Relaxed structures: Ima2 Ca2Ga2O5(010) on Pnnm FeAs2(010)

1 cell of Ca2Ga2O5(010) on 5 of FeAs2(010), with [001] along [100]; the film is strained by −1.8% and −2.0% in the plane and +1.6% along its normal. The learned potential PET-MAD placed the film on the substrate, for up to three pairs of terminations. DFT then relaxed up to 6 Å on each side of the interface, with the rest of the substrate held and the rest of the film rigid, and the same atoms of each slab alone.

The interface (80 As, 28 Ca, 40 Fe, 28 Ga and 70 O atoms), relaxed in r2SCAN+rVV10:
246
Lattice="0 5.2411 0 -14.3178 0 0 0 0 56" pbc="T T F"
As -14.315 4.291 6.635
As -11.451 4.291 6.635
As -8.588 4.291 6.635
As -5.724 4.291 6.635
As -2.861 4.291 6.635
Fe -12.887 2.688 7.593
Fe -10.023 2.688 7.593
Fe -7.16 2.688 7.593
Fe -4.296 2.688 7.593
Fe -1.433 2.688 7.593
As -14.313 0.962 8.277
As -11.449 0.962 8.277
As -8.586 0.962 8.277
As -5.722 0.962 8.277
As -2.859 0.962 8.277
As -12.884 3.563 9.665
As -10.021 3.563 9.665
As -7.157 3.563 9.665
As -4.294 3.563 9.665
As -1.43 3.563 9.665
Fe -14.315 0.005 10.454
Fe -11.451 0.005 10.454
Fe -8.588 0.005 10.454
Fe -5.724 0.005 10.454
Fe -2.861 0.005 10.454
As -12.884 1.667 11.27
As -10.02 1.667 11.27
As -7.157 1.667 11.27
As -4.293 1.667 11.27
As -1.43 1.667 11.27
As -11.454 4.306 12.591
As -8.591 4.306 12.591
As -5.727 4.306 12.591
As -2.864 4.306 12.591
As 0 4.306 12.591
Fe -12.886 2.621 13.409
Fe -10.022 2.621 13.409
Fe -7.159 2.621 13.409
Fe -4.295 2.621 13.409
Fe -1.432 2.621 13.409
As -11.454 0.936 14.226
As -8.591 0.936 14.226
As -5.727 0.936 14.226
As -2.864 0.936 14.226
As 0 0.936 14.226
As -12.886 3.556 15.567
As -10.022 3.556 15.567
As -7.159 3.556 15.567
As -4.295 3.556 15.567
As -1.432 3.556 15.567
Fe -11.454 0 16.385
Fe -8.591 0 16.385
Fe -5.727 0 16.385
Fe -2.864 0 16.385
Fe 0 0 16.385
As -12.886 1.685 17.203
As -10.022 1.685 17.203
As -7.159 1.685 17.203
As -4.295 1.685 17.203
As -1.432 1.685 17.203
As -11.454 4.306 18.543
As -8.591 4.306 18.543
As -5.727 4.306 18.543
As -2.864 4.306 18.543
As 0 4.306 18.543
Fe -12.886 2.621 19.361
Fe -10.022 2.621 19.361
Fe -7.159 2.621 19.361
Fe -4.295 2.621 19.361
Fe -1.432 2.621 19.361
As -11.454 0.936 20.179
As -8.591 0.936 20.179
As -5.727 0.936 20.179
As -2.864 0.936 20.179
As 0 0.936 20.179
As -12.886 3.556 21.519
As -10.022 3.556 21.519
As -7.159 3.556 21.519
As -4.295 3.556 21.519
As -1.432 3.556 21.519
Fe -11.454 0 22.337
Fe -8.591 0 22.337
Fe -5.727 0 22.337
Fe -2.864 0 22.337
Fe 0 0 22.337
As -12.886 1.685 23.155
As -10.022 1.685 23.155
As -7.159 1.685 23.155
As -4.295 1.685 23.155
As -1.432 1.685 23.155
As -2.857 4.286 24.45
As -11.446 4.274 24.501
As -8.588 4.282 24.506
As -5.73 4.285 24.457
As -0.001 4.294 24.489
Fe -12.917 2.615 25.341
Fe -7.138 2.607 25.311
Fe -4.284 2.629 25.265
Fe -1.437 2.62 25.305
Fe -10.01 2.607 25.367
As -11.483 0.92 26.132
As -5.706 0.934 26.068
As -2.855 0.941 26.052
As -0.036 0.932 26.13
As -8.529 0.904 26.152
As -4.276 3.643 27.333
As -7.074 3.543 27.444
As -1.479 3.587 27.434
As -12.954 3.652 27.452
As -9.998 3.669 27.604
Fe -5.586 0.087 28.179
Fe -2.886 0.092 28.164
Fe -0.172 0.004 28.327
Fe -11.706 0.063 28.254
Fe -8.264 5.198 28.345
As -10.001 1.426 28.691
As -12.974 1.703 28.901
As -4.272 1.793 28.876
As -7.097 1.722 29.07
As -1.466 1.735 29.061
O -7.783 4.482 30.252
O -0.806 4.452 30.268
O -4.327 4.852 30.513
O -12.952 2.382 30.735
O -9.778 2.485 30.931
Ga -4.343 3.061 30.895
Ga -7.826 2.898 31.343
Ca -13.515 0.137 31.416
Ca -9.419 0.176 31.378
Ga -0.927 2.893 31.361
Ca -6.21 0.248 31.602
Ca -2.446 0.249 31.585
Ga -11.393 2.877 31.639
O -5.86 2.713 31.865
O -2.813 2.732 31.885
O -11.475 4.682 32.117
O -0.557 1.45 32.706
O -8.051 1.435 32.778
O -8.165 4.021 32.894
O -0.466 4.012 32.892
O -11.498 2.135 33.356
O -2.746 0.013 33.824
Ga -11.474 0.304 33.794
O -5.86 5.223 33.83
Ca -6.372 2.824 34.06
Ca -2.27 2.837 34.086
Ga -7.867 0.135 34.217
Ga -0.757 0.143 34.21
Ca -13.495 2.776 34.378
Ca -9.445 2.764 34.37
O -13.051 0.012 34.616
O -9.919 0.001 34.636
Ga -4.311 0.4 34.646
O -4.314 2.256 34.932
O -7.676 1.472 35.59
O -0.943 1.487 35.564
O -7.667 4.101 35.687
O -0.969 4.11 35.691
O -4.317 4.873 36.332
O -13.031 2.622 36.62
O -9.908 2.604 36.624
Ga -4.311 3.009 36.632
Ca -13.518 0.207 36.87
Ca -9.427 0.191 36.867
Ga -7.893 2.766 37.042
Ga -0.732 2.766 37.04
Ca -6.36 0.207 37.212
Ca -2.268 0.194 37.213
O -5.872 2.621 37.461
O -2.75 2.602 37.456
Ga -11.469 3.008 37.45
O -11.476 4.872 37.751
O -8.123 4.089 38.426
O -0.513 4.082 38.431
O -8.123 1.467 38.484
O -0.511 1.461 38.479
O -11.476 2.252 39.163
O -5.872 0.002 39.45
Ga -11.469 0.388 39.462
O -2.749 5.225 39.455
Ca -6.359 2.827 39.7
Ca -2.268 2.811 39.698
Ga -7.891 0.146 39.871
Ga -0.734 0.145 39.873
Ca -13.518 2.828 40.043
Ca -9.427 2.814 40.043
O -13.031 0 40.291
Ga -4.31 0.387 40.281
O -9.909 5.223 40.286
O -4.317 2.252 40.581
O -7.672 1.461 41.262
O -0.964 1.468 41.257
O -7.67 4.082 41.31
O -0.964 4.088 41.315
O -4.317 4.873 41.993
O -13.031 2.622 42.281
O -9.908 2.604 42.285
Ga -4.311 3.009 42.293
Ca -13.518 0.207 42.531
Ca -9.427 0.191 42.529
Ga -7.893 2.766 42.703
Ga -0.732 2.766 42.701
Ca -6.36 0.207 42.873
Ca -2.268 0.194 42.874
O -5.872 2.621 43.122
O -2.75 2.602 43.117
Ga -11.469 3.008 43.112
O -11.476 4.872 43.412
O -8.123 1.467 44.146
O -0.511 1.461 44.141
O -8.123 4.089 44.087
O -0.513 4.082 44.093
O -11.476 2.249 44.835
O -5.862 0.062 45.097
O -2.772 0.055 45.098
Ga -11.475 0.377 45.133
Ca -6.312 2.777 45.328
Ca -2.319 2.773 45.325
Ga -7.893 0.147 45.526
Ga -0.739 0.145 45.527
Ca -13.541 2.8 45.752
Ca -9.41 2.801 45.752
Ga -4.316 0.358 45.983
O -13.035 5.208 45.968
O -9.911 5.21 45.965
O -4.316 2.215 46.315
O -7.566 4.018 46.757
O -1.069 4.018 46.759
O -7.702 1.431 47.059
O -0.928 1.431 47.053
O -4.318 4.783 47.692
O -13.048 2.522 48.085
O -9.905 2.518 48.083
Ga -4.314 2.917 48.057
Ca -13.417 0.234 48.255
Ca -9.53 0.231 48.251
Ga -7.725 2.959 48.291
Ga -0.901 2.96 48.291
Ca -6.33 0.228 48.539
Ca -2.3 0.227 48.532
Ga -11.475 3.168 48.66
O -5.897 2.475 48.841
O -2.73 2.475 48.838
O -11.474 4.878 49.087
O -7.992 4.353 49.426
O -0.639 4.356 49.425

The strained slab of Ima2 Ca2Ga2O5(010) alone (28 Ca, 28 Ga and 70 O atoms), relaxed in r2SCAN+rVV10:
126
Lattice="0 5.2411 0 -14.3178 0 0 0 0 33.6" pbc="T T F"
O -7.756 4.298 7.263
O -0.804 4.297 7.262
O -4.28 4.827 7.583
O -13.024 2.445 7.835
O -9.852 2.444 7.836
Ga -4.281 3.125 8.028
Ca -13.444 0.179 8.081
Ca -9.434 0.178 8.086
Ca -6.221 0.188 8.418
Ca -2.34 0.187 8.419
Ga -8.019 2.907 8.395
Ga -0.54 2.907 8.395
O -5.855 2.478 8.597
O -2.707 2.477 8.598
Ga -11.438 2.871 8.612
O -11.44 4.742 8.97
O -0.506 1.35 9.566
O -8.054 1.35 9.57
O -8.175 3.939 9.945
O -0.388 3.939 9.945
O -11.438 2.166 10.35
Ga -11.44 0.308 10.679
O -5.839 5.155 10.704
O -2.722 5.157 10.705
Ca -6.337 2.763 10.931
Ca -2.223 2.762 10.931
Ga -7.858 0.096 11.142
Ga -0.701 0.097 11.141
Ca -13.426 2.721 11.348
Ca -9.451 2.718 11.349
Ga -4.281 0.332 11.538
O -12.985 0.014 11.567
O -9.894 0.012 11.566
O -4.281 2.204 11.836
O -7.631 1.46 12.458
O -0.925 1.462 12.455
O -7.629 4.085 12.646
O -0.936 4.087 12.647
O -4.285 4.835 13.257
O -12.999 2.585 13.544
O -9.876 2.567 13.549
Ga -4.279 2.971 13.556
Ca -13.486 0.169 13.794
Ca -9.395 0.153 13.792
Ga -7.861 2.728 13.966
Ga -0.7 2.729 13.965
Ca -6.328 0.17 14.136
Ca -2.236 0.156 14.137
O -5.84 2.583 14.386
O -2.718 2.564 14.38
Ga -11.437 2.97 14.375
O -11.444 4.835 14.675
O -8.091 1.43 15.409
O -0.479 1.423 15.404
O -0.481 4.045 15.356
O -8.091 4.051 15.351
O -11.444 2.215 16.087
Ga -11.437 0.351 16.387
O -5.84 5.205 16.375
O -2.717 5.187 16.38
Ca -6.327 2.79 16.625
Ca -2.237 2.774 16.623
Ga -7.859 0.108 16.795
Ga -0.702 0.107 16.797
Ca -13.487 2.79 16.967
Ca -9.395 2.776 16.968
Ga -4.278 0.35 17.206
O -12.999 5.204 17.216
O -9.877 5.185 17.211
O -4.285 2.214 17.506
O -7.64 1.424 18.186
O -0.932 1.431 18.181
O -7.638 4.044 18.235
O -0.932 4.05 18.24
O -4.285 4.835 18.918
O -12.999 2.585 19.206
O -9.876 2.567 19.21
Ga -4.279 2.971 19.218
Ca -13.486 0.169 19.456
Ca -9.395 0.153 19.453
Ga -7.861 2.728 19.628
Ga -0.7 2.729 19.626
Ca -6.328 0.17 19.798
Ca -2.236 0.156 19.799
O -5.84 2.583 20.047
O -2.718 2.564 20.042
Ga -11.437 2.97 20.036
O -11.444 4.835 20.337
O -0.481 4.045 21.017
O -8.091 4.051 21.012
O -8.091 1.43 21.07
O -0.479 1.423 21.065
O -11.444 2.211 21.76
O -5.83 0.024 22.022
O -2.74 0.018 22.023
Ga -11.443 0.34 22.058
Ca -6.28 2.739 22.253
Ca -2.287 2.736 22.25
Ga -7.861 0.109 22.451
Ga -0.707 0.107 22.451
Ca -13.509 2.763 22.676
Ca -9.378 2.764 22.677
Ga -4.284 0.32 22.908
O -13.003 5.17 22.892
O -9.88 5.173 22.889
O -4.284 2.177 23.239
O -7.534 3.981 23.682
O -1.037 3.981 23.683
O -7.67 1.393 23.984
O -0.896 1.394 23.978
O -4.286 4.746 24.617
O -13.016 2.484 25.009
O -9.873 2.481 25.007
Ga -4.282 2.879 24.982
Ca -13.385 0.197 25.18
Ca -9.498 0.194 25.176
Ga -7.693 2.922 25.215
Ga -0.869 2.923 25.215
Ca -6.298 0.191 25.464
Ca -2.268 0.19 25.457
Ga -11.444 3.131 25.585
O -5.865 2.438 25.766
O -2.698 2.437 25.763
O -11.442 4.84 26.011
O -0.607 4.319 26.35
O -7.96 4.315 26.35

The interface (80 As, 28 Ca, 40 Fe, 28 Ga and 70 O atoms), relaxed in r2SCAN+rVV10:
246
Lattice="0 5.2411 0 -14.3178 0 0 0 0 57.6" pbc="T T F"
As -14.315 4.291 7.238
As -11.451 4.291 7.238
As -8.588 4.291 7.238
As -5.724 4.291 7.238
As -2.861 4.291 7.238
Fe -12.887 2.688 8.197
Fe -10.023 2.688 8.197
Fe -7.16 2.688 8.197
Fe -4.296 2.688 8.197
Fe -1.433 2.688 8.197
As -14.313 0.962 8.881
As -11.449 0.962 8.881
As -8.586 0.962 8.881
As -5.722 0.962 8.881
As -2.859 0.962 8.881
As -12.884 3.563 10.268
As -10.021 3.563 10.268
As -7.157 3.563 10.268
As -4.294 3.563 10.268
As -1.43 3.563 10.268
Fe -14.315 0.005 11.057
Fe -11.451 0.005 11.057
Fe -8.588 0.005 11.057
Fe -5.724 0.005 11.057
Fe -2.861 0.005 11.057
As -12.884 1.667 11.874
As -10.02 1.667 11.874
As -7.157 1.667 11.874
As -4.293 1.667 11.874
As -1.43 1.667 11.874
As -11.454 4.306 13.194
As -8.591 4.306 13.194
As -5.727 4.306 13.194
As -2.864 4.306 13.194
As 0 4.306 13.194
Fe -12.886 2.621 14.012
Fe -10.022 2.621 14.012
Fe -7.159 2.621 14.012
Fe -4.295 2.621 14.012
Fe -1.432 2.621 14.012
As -11.454 0.936 14.83
As -8.591 0.936 14.83
As -5.727 0.936 14.83
As -2.864 0.936 14.83
As 0 0.936 14.83
As -12.886 3.556 16.17
As -10.022 3.556 16.17
As -7.159 3.556 16.17
As -4.295 3.556 16.17
As -1.432 3.556 16.17
Fe -11.454 0 16.988
Fe -8.591 0 16.988
Fe -5.727 0 16.988
Fe -2.864 0 16.988
Fe 0 0 16.988
As -12.886 1.685 17.806
As -10.022 1.685 17.806
As -7.159 1.685 17.806
As -4.295 1.685 17.806
As -1.432 1.685 17.806
As -11.454 4.306 19.146
As -8.591 4.306 19.146
As -5.727 4.306 19.146
As -2.864 4.306 19.146
As 0 4.306 19.146
Fe -12.886 2.621 19.964
Fe -10.022 2.621 19.964
Fe -7.159 2.621 19.964
Fe -4.295 2.621 19.964
Fe -1.432 2.621 19.964
As -11.454 0.936 20.782
As -8.591 0.936 20.782
As -5.727 0.936 20.782
As -2.864 0.936 20.782
As 0 0.936 20.782
As -12.886 3.556 22.122
As -10.022 3.556 22.122
As -7.159 3.556 22.122
As -4.295 3.556 22.122
As -1.432 3.556 22.122
Fe -11.454 0 22.94
Fe -8.591 0 22.94
Fe -5.727 0 22.94
Fe -2.864 0 22.94
Fe 0 0 22.94
As -12.886 1.685 23.758
As -10.022 1.685 23.758
As -7.159 1.685 23.758
As -4.295 1.685 23.758
As -1.432 1.685 23.758
As -14.313 4.29 25.083
As -11.45 4.292 25.079
As -8.594 4.307 25.099
As -5.74 4.277 25.088
As -2.869 4.275 25.075
Fe -12.886 2.629 25.906
Fe -10.017 2.63 25.909
Fe -7.181 2.615 25.921
Fe -4.303 2.604 25.933
Fe -1.426 2.616 25.928
As -14.295 0.943 26.694
As -11.445 0.948 26.684
As -5.762 0.924 26.699
As -2.877 0.921 26.674
As -8.601 0.929 26.753
As -7.198 3.54 28.092
As -12.868 3.587 28.067
As -10.017 3.585 28.068
As -4.322 3.587 28.053
As -1.428 3.631 28.053
Fe -5.749 0.009 28.773
Fe -2.913 0.021 28.766
Fe -14.269 0.085 28.808
Fe -11.471 0.096 28.776
Fe -8.59 0.033 28.909
As -1.482 1.624 29.474
As -4.367 1.586 29.709
As -12.846 1.743 29.748
As -10.021 1.733 29.671
As -7.182 1.699 29.72
O -8.48 4.568 31.042
O -1.615 2.176 31.198
O -5.082 3.942 31.581
Ga -5.026 0.481 31.852
O -14.003 0.292 31.972
O -10.729 0.489 32.05
Ca -10.233 3.354 32.093
Ca -14.241 3.206 32.272
Ga -8.766 0.559 32.384
Ca -7.008 3.264 32.396
Ga -1.482 0.682 32.529
Ca -3.279 3.184 32.521
Ga -12.346 0.29 32.771
O -3.413 0.754 32.793
O -6.536 0.938 32.778
O -12.241 3.648 33.114
O -8.928 2.037 33.532
O -1.411 4.404 33.681
O -1.102 1.838 33.929
O -8.851 4.614 33.871
O -12.309 1.057 34.481
O -6.653 3.367 34.742
Ga -12.252 2.913 34.803
O -3.537 3.273 34.788
Ca -7.102 0.531 34.943
Ca -3.07 0.499 35.049
Ga -8.644 3.207 35.144
Ga -1.535 3.166 35.2
Ca -10.226 0.532 35.341
Ca -14.283 0.455 35.401
Ga -5.123 2.93 35.588
O -10.671 3.294 35.593
O -13.803 3.385 35.624
O -5.098 1.07 35.895
O -8.443 1.822 36.47
O -1.748 1.863 36.598
O -1.761 4.483 36.607
O -8.452 4.447 36.668
O -5.105 3.69 37.292
Ga -5.098 0.313 37.592
O -13.818 0.7 37.58
O -10.696 0.718 37.584
Ca -14.306 3.115 37.83
Ca -10.215 3.131 37.828
Ga -8.68 0.557 38.002
Ga -1.519 0.556 38
Ca -7.147 3.115 38.172
Ca -3.056 3.129 38.173
Ga -12.256 0.314 38.41
O -6.659 0.702 38.421
O -3.537 0.72 38.416
O -12.263 3.691 38.711
O -8.91 1.855 39.445
O -1.298 1.861 39.44
O -8.91 4.475 39.386
O -1.3 4.481 39.391
O -12.263 1.07 40.123
Ga -12.257 2.934 40.423
O -6.659 3.321 40.411
O -3.537 3.339 40.415
Ca -7.147 0.495 40.66
Ca -3.056 0.511 40.658
Ga -8.678 3.177 40.831
Ga -1.521 3.177 40.833
Ca -14.306 0.494 41.003
Ca -10.215 0.508 41.004
Ga -5.098 2.935 41.241
O -10.696 3.341 41.247
O -13.818 3.322 41.252
O -5.104 1.071 41.542
O -8.459 1.861 42.222
O -1.751 1.854 42.217
O -8.457 4.482 42.27
O -1.751 4.475 42.275
O -5.105 3.69 42.954
O -13.818 0.7 43.241
O -10.696 0.718 43.246
Ga -5.098 0.313 43.253
Ca -14.306 3.115 43.491
Ca -10.215 3.131 43.489
Ga -8.68 0.557 43.663
Ga -1.519 0.556 43.662
Ca -7.147 3.115 43.834
Ca -3.056 3.129 43.834
Ga -12.256 0.314 44.072
O -6.659 0.702 44.083
O -3.537 0.72 44.077
O -12.263 3.691 44.372
O -8.91 4.475 45.048
O -8.91 1.855 45.106
O -1.298 1.861 45.101
O -1.3 4.481 45.053
O -12.276 1.076 45.786
O -3.606 3.239 46.036
Ga -12.256 2.942 46.095
O -6.683 3.408 46.102
Ca -7.117 0.486 46.277
Ca -3.111 0.551 46.286
Ga -8.699 3.178 46.484
Ga -1.544 3.16 46.489
Ca -10.233 0.514 46.732
Ca -0.031 0.509 46.706
Ga -5.14 2.933 46.943
O -10.666 3.349 46.894
O -13.798 3.363 46.955
O -5.14 1.069 47.272
O -8.334 1.817 47.704
O -1.887 4.519 47.713
O -1.74 1.856 47.94
O -8.572 4.457 48.274
O -5.084 3.672 48.66
O -10.987 0.896 48.83
Ga -5.038 0.308 48.986
O -14.012 0.753 49.113
Ca -14.199 3.036 49.234
Ca -10.368 3.051 49.215
Ga -1.663 0.283 49.269
Ga -8.4 0.789 49.271
Ca -3.066 3.006 49.454
Ga -12.385 0.155 49.603
Ca -7.112 3.31 49.711
O -3.478 0.782 49.786
O -6.606 0.475 49.881
O -12.274 3.721 50.116
O -8.795 2.09 50.448
O -1.438 4.09 50.385

The strained slab of Ima2 Ca2Ga2O5(010) alone (28 Ca, 28 Ga and 70 O atoms), relaxed in r2SCAN+rVV10:
126
Lattice="0 5.2411 0 -14.3178 0 0 0 0 33.6" pbc="T T F"
O -1.634 2.083 7.195
O -8.596 4.092 7.265
O -5.121 3.714 7.521
O -13.745 0.568 7.753
Ca -14.253 3.317 7.801
O -10.622 0.777 7.859
Ga -5.222 0.145 8.039
Ca -10.232 3.016 8.172
Ga -8.81 0.288 8.375
Ga -1.232 0.79 8.376
Ca -7.04 3.033 8.406
Ca -3.207 3.052 8.418
O -6.849 0.751 8.525
Ga -12.193 0.323 8.643
O -3.815 0.882 8.795
O -12.264 3.682 8.951
O -1.388 4.405 9.268
O -8.888 1.874 9.676
O -9.041 4.538 9.941
O -1.25 1.75 9.987
O -12.293 1.073 10.358
Ga -12.307 2.939 10.669
O -6.641 3.384 10.682
O -3.513 3.354 10.735
Ca -7.193 0.507 10.941
Ca -3.094 0.514 10.906
Ga -8.702 3.166 11.146
Ga -1.548 3.165 11.158
Ca -14.263 0.483 11.364
Ca -10.278 0.562 11.35
Ga -5.1 2.953 11.539
O -13.851 3.394 11.514
O -10.772 3.244 11.58
O -5.127 1.089 11.845
O -8.449 1.84 12.493
O -1.745 4.541 12.493
O -1.755 1.922 12.62
O -8.472 4.451 12.632
O -5.116 3.702 13.258
O -13.829 0.711 13.546
Ga -5.109 0.325 13.558
O -10.707 0.729 13.551
Ca -10.226 3.143 13.794
Ca 0.001 3.127 13.796
Ga -8.691 0.568 13.968
Ga -1.53 0.567 13.966
Ca -7.158 3.126 14.138
Ca -3.067 3.14 14.139
Ga -12.268 0.325 14.377
O -6.67 0.713 14.387
O -3.548 0.731 14.382
O -12.274 3.702 14.677
O -8.921 1.866 15.411
O -1.309 1.872 15.406
O -8.921 4.486 15.353
O -1.312 4.492 15.358
O -12.275 1.081 16.089
Ga -12.268 2.945 16.389
O -6.671 3.332 16.377
O -3.548 3.35 16.381
Ca -7.158 0.506 16.627
Ca -3.067 0.522 16.625
Ga -8.689 3.188 16.797
Ga -1.532 3.188 16.799
Ca -10.226 0.519 16.97
Ca 0.001 0.506 16.969
Ga -5.109 2.946 17.207
O -13.829 3.333 17.218
O -10.707 3.352 17.213
O -5.115 1.082 17.508
O -8.47 1.872 18.188
O -1.762 1.865 18.183
O -8.468 4.493 18.236
O -1.762 4.487 18.241
O -5.116 3.702 18.92
Ga -5.109 0.325 19.219
O -13.829 0.711 19.207
O -10.707 0.729 19.212
Ca -10.226 3.143 19.455
Ca 0.001 3.127 19.457
Ga -8.691 0.568 19.63
Ga -1.53 0.567 19.628
Ca -7.158 3.126 19.8
Ca -3.067 3.14 19.801
Ga -12.268 0.325 20.038
O -6.67 0.713 20.049
O -3.548 0.731 20.044
O -12.274 3.702 20.338
O -8.921 4.486 21.014
O -1.312 4.492 21.019
O -8.921 1.866 21.072
O -1.309 1.872 21.067
O -12.288 1.087 21.752
O -3.617 3.25 22.003
Ga -12.267 2.953 22.061
O -6.694 3.419 22.068
Ca -7.128 0.497 22.243
Ca -3.122 0.563 22.252
Ga -8.71 3.189 22.45
Ga -1.556 3.171 22.455
Ca -10.244 0.525 22.698
Ca -0.042 0.52 22.672
Ga -5.152 2.944 22.91
O -13.809 3.374 22.922
O -10.677 3.36 22.86
O -5.151 1.08 23.238
O -8.345 1.828 23.67
O -1.898 4.53 23.679
O -1.751 1.867 23.906
O -8.583 4.468 24.24
O -5.095 3.683 24.626
O -10.998 0.907 24.796
Ga -5.049 0.319 24.952
O -14.024 0.764 25.079
Ga -1.674 0.294 25.236
Ga -8.411 0.8 25.238
Ca -14.21 3.047 25.2
Ca -10.379 3.063 25.182
Ca -3.077 3.017 25.421
Ga -12.396 0.167 25.57
Ca -7.123 3.321 25.677
O -6.617 0.486 25.847
O -3.489 0.793 25.752
O -12.285 3.732 26.082
O -8.806 2.102 26.415
O -1.449 4.101 26.351
